Relaxed structures: P-3m1 SnSe2(0001) on P21/m PbTi3O7(001)

2 cells of SnSe2(0001) on 1 of PbTi3O7(001), with [11-20] along [010]; the film is strained by −0.7% and −0.9% in the plane and +1.6% along its normal. The learned potential PET-MAD placed the film on the substrate, for up to three pairs of terminations. DFT then relaxed up to 6 Å on each side of the interface, with the rest of the substrate held and the rest of the film rigid, and the same atoms of each slab alone.

The interface (28 O, 4 Pb, 16 Se, 8 Sn and 12 Ti atoms), relaxed in r2SCAN+rVV10:
68
Lattice="3.8079 0 0 0 6.5848 0 0 0 57.6" pbc="T T F"
O 2.854 1.172 6.665
Pb 0.947 2.668 6.918
O 2.854 4.562 7.825
Ti 2.851 6.394 7.871
O 0.948 6.572 8.162
O 0.948 2.515 9.229
O 2.852 0.556 9.688
Ti 0.949 0.778 9.955
Pb 2.853 3.824 10.076
O 0.948 5.472 10.678
O 0.949 1.133 11.849
Ti 0.952 5.727 12.47
O 0.952 3.81 12.759
O 2.856 5.806 12.874
Ti 0.952 2.176 13.439
O 2.856 1.917 13.9
O 0.952 0.093 14.349
Ti 2.856 6.419 14.81
O 0.952 2.789 15.375
O 2.856 4.785 15.49
Ti 2.856 2.868 15.779
O 2.856 0.895 16.403
O 2.856 3.151 17.577
Pb 0.952 4.875 17.827
Ti 2.856 1.275 18.358
O 0.952 1.482 18.645
O 2.856 6.071 18.847
O 0.952 4.048 20.015
O 2.856 2.053 20.216
Ti 0.952 2.26 20.504
Pb 2.856 5.244 21.035
O 0.952 0.384 21.285
O 0.955 2.616 22.455
Ti 0.955 0.653 23.1
O 0.956 5.311 23.307
O 2.86 0.688 23.532
Ti 0.957 3.701 23.995
O 2.861 3.554 24.427
O 0.956 1.553 24.963
Ti 2.861 1.206 25.518
O 0.958 4.289 25.924
Ti 2.86 4.243 26.228
O 2.861 6.221 26.297
O 2.861 2.514 26.849
Se 0.982 1.281 29.054
Se 2.888 4.602 29.087
Sn 2.888 0.227 30.635
Sn 0.985 3.452 30.646
Se 2.889 2.4 32.247
Se 0.986 5.663 32.2
Se 0.989 1.28 35.323
Se 2.893 4.572 35.323
Sn 2.891 0.184 36.913
Sn 0.987 3.477 36.913
Se 2.892 2.376 38.498
Se 0.988 5.669 38.498
Se 0.989 1.28 41.645
Se 2.893 4.572 41.645
Sn 2.891 0.184 43.235
Sn 0.987 3.477 43.235
Se 2.892 2.376 44.821
Se 0.988 5.669 44.821
Se 0.997 1.28 47.871
Se 2.901 4.573 47.871
Sn 2.9 0.183 49.456
Sn 0.996 3.476 49.456
Se 2.899 2.377 51.032
Se 0.995 5.67 51.032

The strained slab of P-3m1 SnSe2(0001) alone (16 Se and 8 Sn atoms), relaxed in r2SCAN+rVV10:
24
Lattice="3.8079 0 0 0 6.5848 0 0 0 35.84" pbc="T T F"
Se 1 1.266 6.961
Se 2.903 4.558 6.961
Sn 2.904 0.167 8.539
Sn 1 3.459 8.539
Se 2.902 2.362 10.122
Se 0.998 5.654 10.122
Se 0.99 1.262 13.17
Se 2.894 4.554 13.17
Sn 2.892 0.166 14.76
Sn 0.988 3.458 14.76
Se 2.893 2.358 16.346
Se 0.989 5.65 16.346
Se 0.99 1.262 19.493
Se 2.894 4.554 19.493
Sn 2.892 0.166 21.082
Sn 0.988 3.458 21.082
Se 2.893 2.358 22.668
Se 0.989 5.65 22.668
Se 0.998 1.262 25.718
Se 2.902 4.555 25.718
Sn 2.901 0.165 27.304
Sn 0.997 3.458 27.304
Se 2.9 2.359 28.879
Se 0.996 5.651 28.879

The interface (28 O, 4 Pb, 16 Se, 8 Sn and 12 Ti atoms), relaxed in r2SCAN+rVV10:
68
Lattice="3.8079 0 0 0 6.5848 0 0 0 60.48" pbc="T T F"
O 0.955 0.889 7.844
O 0.955 3.872 8.323
Ti 0.956 5.826 8.571
O 2.858 5.766 8.864
Ti 0.956 2.302 9.121
O 2.858 1.983 9.703
O 0.954 6.561 10.33
Ti 2.859 6.417 10.74
O 0.954 2.863 11.121
O 2.86 4.82 11.453
Ti 2.854 2.895 11.587
O 2.855 0.94 12.25
O 2.856 3.151 13.41
Pb 0.952 4.875 13.661
Ti 2.856 1.275 14.192
O 0.952 1.482 14.479
O 2.856 6.071 14.68
O 0.952 4.048 15.849
O 2.856 2.053 16.05
Ti 0.952 2.26 16.337
Pb 2.856 5.244 16.868
O 0.952 0.384 17.119
O 0.952 2.64 18.293
Ti 0.952 0.667 18.917
O 0.952 5.335 19.205
O 2.856 0.746 19.321
Ti 0.952 3.701 19.885
O 2.856 3.442 20.347
O 0.952 1.618 20.795
Ti 2.856 1.359 21.257
O 0.952 4.314 21.821
O 2.856 6.31 21.937
Ti 2.856 4.393 22.225
O 2.856 2.403 22.851
O 2.855 4.646 24.026
Pb 0.951 6.273 24.613
Ti 2.855 2.758 24.747
O 0.951 2.978 25.025
O 2.855 1.015 25.448
O 2.854 3.551 26.546
Ti 0.951 3.702 26.837
O 0.951 5.557 26.885
Pb 2.853 0.767 27.762
O 0.95 2.306 28.007
Se 2.851 3.132 30.664
Se 0.947 6.374 30.688
Sn 0.946 2.031 32.228
Sn 2.85 5.298 32.298
Se 2.85 0.943 33.825
Se 0.946 4.206 33.869
Se 2.846 3.127 36.949
Se 0.942 6.419 36.949
Sn 0.94 2.031 38.538
Sn 2.844 5.323 38.538
Se 2.845 0.931 40.124
Se 0.941 4.223 40.124
Se 2.846 3.127 43.271
Se 0.942 6.419 43.271
Sn 0.94 2.031 44.861
Sn 2.844 5.323 44.861
Se 2.845 0.931 46.447
Se 0.941 4.223 46.447
Se 2.854 3.127 49.497
Se 0.95 6.42 49.497
Sn 0.949 2.03 51.082
Sn 2.853 5.323 51.082
Se 2.852 0.931 52.658
Se 0.948 4.224 52.658
